Relaxed surfaces of La2SnOSeBa (P4/nmm)

Miller indices refer to the conventional cell with roughly a = 4.7 Å, c = 16.0 Å. A slab's termination, or an adsorbate's site, needn't be the most stable one. Unless it was free, the lattice is the bulk crystal's, which may come from another functional.

A (001) slab with La4Sn2O2 beyond the crystal's formula (2 Ba, 8 La, 4 O, 2 Se and 4 Sn atoms), relaxed in r2SCAN+rVV10:
20
Lattice="4.7323 0 0 0 4.7323 0 0 0 38.0385" pbc="T T F"
La 1.183 1.183 7.965
Sn 3.549 3.549 8.32
O 1.183 1.183 10.252
La 3.549 1.183 11.071
La 1.183 3.549 11.071
O 3.549 3.549 11.851
Sn 1.183 1.183 13.778
La 3.549 3.549 14.224
Ba 1.183 1.183 17.37
Se 3.549 3.549 17.361
Se 1.183 1.183 20.677
Ba 3.549 3.549 20.669
La 1.183 1.183 23.815
Sn 3.549 3.549 24.261
O 1.183 1.183 26.187
La 3.549 1.183 26.968
La 1.183 3.549 26.968
O 3.549 3.549 27.786
Sn 1.183 1.183 29.719
La 3.549 3.549 30.073

A (001) slab with La4O4 beyond the crystal's formula (4 Ba, 12 La, 8 O, 4 Se and 4 Sn atoms), relaxed in r2SCAN+rVV10:
32
Lattice="4.7323 0 0 0 9.4645 0 0 0 38.0385" pbc="T T F"
La 1.183 5.937 9.58
O 3.549 5.938 10.129
O 1.183 3.698 10.314
O 1.183 8.182 10.317
La 1.183 1.203 10.999
La 3.549 3.764 11.241
La 3.549 8.106 11.244
O 3.549 1.204 11.425
Sn 1.183 3.556 13.788
Sn 1.183 8.301 13.792
La 3.549 1.195 14.218
La 3.549 5.93 14.428
Se 3.549 1.185 17.325
Ba 1.183 3.52 17.37
Se 3.549 5.922 17.384
Ba 1.183 8.319 17.397
Ba 3.549 1.145 20.642
Se 1.183 3.543 20.655
Ba 3.549 5.945 20.669
Se 1.183 8.28 20.713
La 1.183 3.534 23.611
La 1.183 8.269 23.82
Sn 3.549 1.164 24.246
Sn 3.549 5.909 24.251
O 1.183 8.26 26.613
La 1.183 1.359 26.794
La 1.183 5.7 26.798
La 3.549 8.262 27.039
O 3.549 1.283 27.721
O 3.549 5.766 27.724
O 1.183 3.527 27.909
La 3.549 3.527 28.459

A (001) slab with Ba2La8Sn4O4 beyond the crystal's formula (6 Ba, 16 La, 8 O, 4 Se and 8 Sn atoms), relaxed in r2SCAN+rVV10:
42
Lattice="4.7323 0 0 0 9.4645 0 0 0 44.3453" pbc="T T F"
Ba 3.549 1.155 8.106
La 1.183 3.59 11.149
La 1.183 8.232 11.15
Sn 3.549 1.18 11.442
Sn 3.549 5.913 11.474
O 1.183 3.531 13.415
O 1.183 8.294 13.417
La 1.183 5.912 14.247
La 1.183 1.181 14.26
La 3.549 3.552 14.253
La 3.549 8.276 14.255
O 3.549 1.182 14.998
O 3.549 5.914 14.993
Sn 1.183 3.55 16.93
Sn 1.183 8.28 16.93
La 3.549 1.183 17.391
La 3.549 5.915 17.39
Se 3.549 1.183 20.517
Ba 1.183 3.549 20.522
Se 3.549 5.915 20.518
Ba 1.183 8.281 20.523
Ba 3.549 1.183 23.822
Se 1.183 3.549 23.827
Ba 3.549 5.915 23.823
Se 1.183 8.282 23.828
La 1.183 3.55 26.956
La 1.183 8.281 26.954
Sn 3.549 1.185 27.415
Sn 3.549 5.915 27.416
O 1.183 8.282 29.347
O 1.183 3.55 29.352
La 1.183 1.188 30.091
La 3.549 3.552 30.098
La 1.183 5.913 30.092
La 3.549 8.284 30.086
O 3.549 1.17 30.929
O 3.549 5.933 30.93
Sn 1.183 3.552 32.871
Sn 1.183 8.284 32.904
La 3.549 1.233 33.195
La 3.549 5.874 33.196
Ba 1.183 8.31 36.24

A (001) slab (2 Ba, 4 La, 2 O, 2 Se and 2 Sn atoms), relaxed in r2SCAN+rVV10:
12
Lattice="4.7323 0 0 0 4.7323 0 0 0 28.4258" pbc="T T F"
Se 1.183 1.183 7.951
Ba 3.549 3.549 7.957
La 1.183 1.183 11.044
Sn 3.549 3.549 11.493
O 1.183 1.183 13.432
La 3.549 1.183 14.213
La 1.183 3.549 14.213
O 3.549 3.549 14.994
Sn 1.183 1.183 16.933
La 3.549 3.549 17.382
Ba 1.183 1.183 20.469
Se 3.549 3.549 20.474

A (001) slab with Ba2La4Sn2O2 beyond the crystal's formula (8 Ba, 16 La, 8 O, 6 Se and 8 Sn atoms), relaxed in r2SCAN+rVV10:
46
Lattice="4.7323 0 0 0 9.4645 0 0 0 44.3453" pbc="T T F"
Se 1.183 3.549 7.909
Ba 3.549 1.312 7.995
Ba 3.549 5.786 7.995
La 1.183 3.55 11.1
La 1.183 8.281 11.129
Sn 3.549 1.177 11.455
Sn 3.549 5.922 11.455
O 1.183 3.549 13.437
O 1.183 8.281 13.418
La 1.183 1.188 14.241
La 3.549 3.549 14.239
La 1.183 5.911 14.241
La 3.549 8.282 14.243
O 3.549 1.184 14.988
O 3.549 5.915 14.988
Sn 1.183 3.549 16.933
Sn 1.183 8.282 16.926
La 3.549 1.185 17.383
La 3.549 5.913 17.382
Se 3.549 1.183 20.514
Ba 1.183 3.549 20.525
Se 3.549 5.916 20.513
Ba 1.183 8.282 20.521
Ba 3.549 1.183 23.824
Se 1.183 3.549 23.833
Ba 3.549 5.915 23.821
Se 1.183 8.282 23.831
La 1.183 3.551 26.963
La 1.183 8.279 26.963
Sn 3.549 1.183 27.419
Sn 3.549 5.915 27.412
O 1.183 3.55 29.357
O 1.183 8.281 29.357
La 1.183 1.183 30.102
La 3.549 3.554 30.104
La 1.183 5.915 30.107
La 3.549 8.277 30.104
O 3.549 1.183 30.927
O 3.549 5.915 30.909
Sn 1.183 3.542 32.891
Sn 1.183 8.288 32.89
La 3.549 1.183 33.216
La 3.549 5.915 33.245
Ba 1.183 8.152 36.35
Ba 1.183 3.679 36.35
Se 3.549 5.915 36.436

A (001) slab with La2O4 beyond the crystal's formula (4 Ba, 10 La, 8 O, 4 Se and 4 Sn atoms), relaxed in r2SCAN+rVV10:
30
Lattice="4.7323 0 0 0 9.4645 0 0 0 33.291" pbc="T T F"
O 1.183 3.324 7.992
O 1.183 8.514 7.992
La 3.549 3.828 8.671
La 3.549 8.01 8.671
La 1.183 1.187 8.783
O 3.549 1.188 9.222
O 3.549 5.92 9.445
Sn 1.183 3.493 11.482
Sn 1.183 8.345 11.483
La 3.549 1.186 11.815
La 3.549 5.919 11.814
Se 3.549 1.183 14.958
Ba 1.183 3.544 15.024
Se 3.549 5.917 14.962
Ba 1.183 8.288 15.028
Ba 3.549 1.176 18.263
Se 1.183 3.547 18.329
Ba 3.549 5.92 18.267
Se 1.183 8.281 18.333
La 1.183 3.545 21.477
La 1.183 8.278 21.476
Sn 3.549 1.12 21.808
Sn 3.549 5.971 21.809
O 1.183 3.545 23.846
O 1.183 8.277 24.069
La 3.549 8.278 24.508
La 1.183 1.455 24.62
La 1.183 5.636 24.62
O 3.549 0.951 25.299
O 3.549 6.141 25.299
